Relaxed point defects in PSeSClZn4 (I-4)

Each is one defect in a periodic cell, named by the atoms that it adds and removes. Nearby atoms may have rearranged, and its site needn't be the most stable one. Unless it was free, the lattice is the bulk crystal's, which may come from another functional.

P in place of one Se atom (Cl12P13S12Se11Zn48, charge -1), relaxed in r2SCAN:
96
Lattice="-8.4291 -8.4291 -5.4507 8.4291 -8.4291 -5.4507 5.6194 -5.6194 10.9015" pbc="T T T"
Zn 1.218 -15.41 -9.598
S 0.009 -14.033 -8.163
Zn 1.38 -12.859 -6.699
Zn -1.203 -15.288 -6.561
P -2.793 -14.04 -5.48
Se 0.005 -11.249 -5.451
P 2.806 -8.431 -5.451
P 0.006 -16.856 -5.447
P 2.82 -14.064 -5.422
Se -5.618 -11.235 -5.438
Se 5.627 -11.239 -5.443
P 8.429 -8.428 -5.419
Zn 1.569 -15.642 -4.326
Zn 3.999 -18.227 -4.215
Zn -1.609 -12.601 -4.176
Zn 4.022 -12.595 -4.189
Zn -4.034 -9.853 -4.173
Zn 1.608 -9.899 -4.202
Zn -1.601 -6.964 -4.207
Zn 4.038 -7.001 -4.174
Zn 7.212 -9.878 -4.147
Cl 5.563 -8.48 -2.754
Cl -5.561 -8.377 -2.764
S 2.83 -16.871 -2.735
Cl 5.622 -14.053 -2.716
Cl -0.049 -13.987 -2.686
S 8.423 -11.257 -2.712
S -2.818 -11.227 -2.725
S 2.804 -11.247 -2.721
Cl -0.001 -8.427 -2.726
S -2.8 -5.615 -2.728
S 2.81 -5.62 -2.729
Zn 1.456 -18.083 -1.294
Zn 4.16 -15.664 -1.269
Zn 1.431 -12.461 -1.27
Zn -4.177 -12.448 -1.268
Zn -1.459 -10.028 -1.252
Zn 4.173 -10.034 -1.268
Zn -4.182 -6.826 -1.276
Zn 1.462 -6.834 -1.252
Zn -1.453 -4.404 -1.255
Zn 4.168 -4.405 -1.258
Zn 7.058 -12.432 -1.243
Zn 9.633 -10.002 -1.113
Se 2.81 -19.665 0.011
P 5.624 -16.857 -0.001
Se -2.808 -14.047 -0.007
Se 2.805 -14.049 -0.009
Se 8.436 -14.039 0.01
P 0.001 -11.231 0.009
P 5.613 -11.226 0.029
Se -2.81 -8.426 -0.005
Se 2.812 -8.425 0.003
P 0.002 -5.622 -0.004
Zn 6.866 -9.641 1.114
Zn 1.198 -15.404 1.242
Zn 6.834 -15.393 1.247
Zn -1.211 -7.079 1.25
Zn 4.442 -7.064 1.242
Zn 4.431 -18.325 1.26
Zn -1.209 -12.699 1.253
Zn 4.412 -12.703 1.255
Zn 10.037 -12.676 1.286
Zn 1.209 -9.768 1.257
Zn 1.195 -4.154 1.262
Cl 8.442 -16.853 2.722
Cl 2.811 -16.849 2.719
S -0.008 -14.059 2.726
S 5.621 -14.057 2.729
S 11.252 -14.053 2.74
Cl -2.809 -11.246 2.728
Cl 2.804 -11.237 2.731
S -0.002 -8.423 2.731
S 5.604 -8.431 2.714
Cl 2.806 -5.619 2.712
Cl 8.476 -11.294 2.759
Zn 6.979 -7.214 4.15
Zn -1.358 -15.253 4.22
Zn 4.277 -15.269 4.203
Zn 9.889 -15.265 4.206
Zn 1.355 -12.837 4.188
Zn 6.997 -12.829 4.168
Zn 12.599 -12.839 4.215
Zn -1.354 -9.646 4.198
Zn 4.263 -9.624 4.183
Zn 1.354 -7.204 4.196
P 2.813 -14.048 5.442
Se 5.621 -11.234 5.433
P 8.429 -8.433 5.423
P 2.792 -2.818 5.425
Se 0 -11.246 5.453
P 2.806 -8.423 5.451
Zn 1.605 -9.891 6.7
Zn 7.233 -9.891 6.691
Zn 4.019 -6.961 6.701
Cl 5.627 -8.422 8.176

P in place of one S atom (Cl12P13S11Se12Zn48, charge -1), relaxed in r2SCAN:
96
Lattice="-8.4291 -8.4291 -5.4507 8.4291 -8.4291 -5.4507 5.6194 -5.6194 10.9015" pbc="T T T"
Zn 1.126 -15.356 -9.639
P -0.007 -14.043 -8.179
Zn -1.314 -15.168 -6.706
Zn 1.311 -12.914 -6.722
Se 5.628 -11.235 -5.458
P 2.81 -8.431 -5.451
P 2.822 -14.027 -5.421
Se -5.615 -11.239 -5.444
Se 0.008 -11.237 -5.422
P -2.816 -8.432 -5.444
Zn 4.023 -18.209 -4.195
Zn 1.614 -15.513 -4.204
Zn -1.616 -12.577 -4.198
Zn 4.035 -12.575 -4.183
Zn -4.038 -9.865 -4.166
Zn 1.604 -9.889 -4.196
Zn 7.228 -9.867 -4.203
Zn -1.624 -6.962 -4.194
Zn 4.039 -6.972 -4.207
S 2.812 -16.866 -2.727
Cl -0.005 -14.042 -2.704
Cl 5.651 -14.031 -2.729
S -2.816 -11.228 -2.711
S 2.805 -11.24 -2.713
S 8.428 -11.226 -2.721
Cl -5.584 -8.466 -2.695
Cl 5.563 -8.476 -2.737
Cl -0.008 -8.409 -2.706
S -2.826 -5.614 -2.724
S 2.82 -5.621 -2.725
Zn 1.452 -18.08 -1.26
Zn 4.167 -15.637 -1.282
Zn 4.177 -10.023 -1.264
Zn -4.186 -6.825 -1.251
Zn -1.459 -4.416 -1.257
Zn 1.454 -12.456 -1.247
Zn -4.168 -12.442 -1.25
Zn 7.084 -12.444 -1.247
Zn -1.456 -10.022 -1.248
Zn 9.776 -10.011 -1.239
Zn 1.469 -6.831 -1.249
Zn 4.179 -4.409 -1.248
Se 2.812 -19.663 -0.026
P 0.003 -16.858 -0.003
P 5.608 -16.848 -0.037
Se 2.81 -14.055 -0.001
Se 8.432 -14.053 0.002
P -0.002 -11.24 0.003
P 5.621 -11.238 0.006
P 11.236 -11.236 0.006
Se -2.808 -8.422 0.004
Se 2.811 -8.432 0.011
Se 8.417 -8.427 0.03
P 0.006 -5.617 -0.003
P 5.598 -5.631 0.041
Zn 4.419 -12.708 1.246
Zn 4.48 -18.348 1.261
Zn 1.229 -15.425 1.277
Zn 6.83 -15.429 1.25
Zn -1.208 -12.703 1.252
Zn 10.037 -12.705 1.252
Zn 1.204 -9.778 1.254
Zn 6.828 -9.781 1.266
Zn -1.196 -7.08 1.25
Zn 4.393 -7.077 1.293
Zn 1.195 -4.143 1.252
Cl 8.468 -16.814 2.703
S 0.006 -14.05 2.715
S 5.614 -14.068 2.719
S 11.236 -14.055 2.724
Cl 8.416 -11.261 2.73
Cl -2.804 -11.243 2.706
Cl 2.822 -11.235 2.716
S 0.01 -8.424 2.726
S 5.615 -8.434 2.746
Cl 2.792 -5.606 2.74
Cl 2.759 -16.807 2.755
Zn -1.341 -15.28 4.176
Zn 4.268 -15.269 4.215
Zn 9.864 -15.276 4.178
Zn 6.963 -12.863 4.187
Zn 1.361 -12.838 4.191
Zn 12.595 -12.842 4.195
Zn 4.265 -9.651 4.206
Zn -1.346 -9.646 4.2
Zn 1.363 -7.214 4.195
Zn 6.979 -7.213 4.198
P -2.79 -14.065 5.414
Se 0.004 -11.253 5.425
Se 5.619 -11.252 5.454
P 2.807 -8.437 5.452
Se 5.613 -5.62 5.451
Zn 1.57 -9.882 6.702
Zn 7.233 -9.9 6.695
Zn 4.006 -6.97 6.701
Cl 5.616 -8.453 8.155
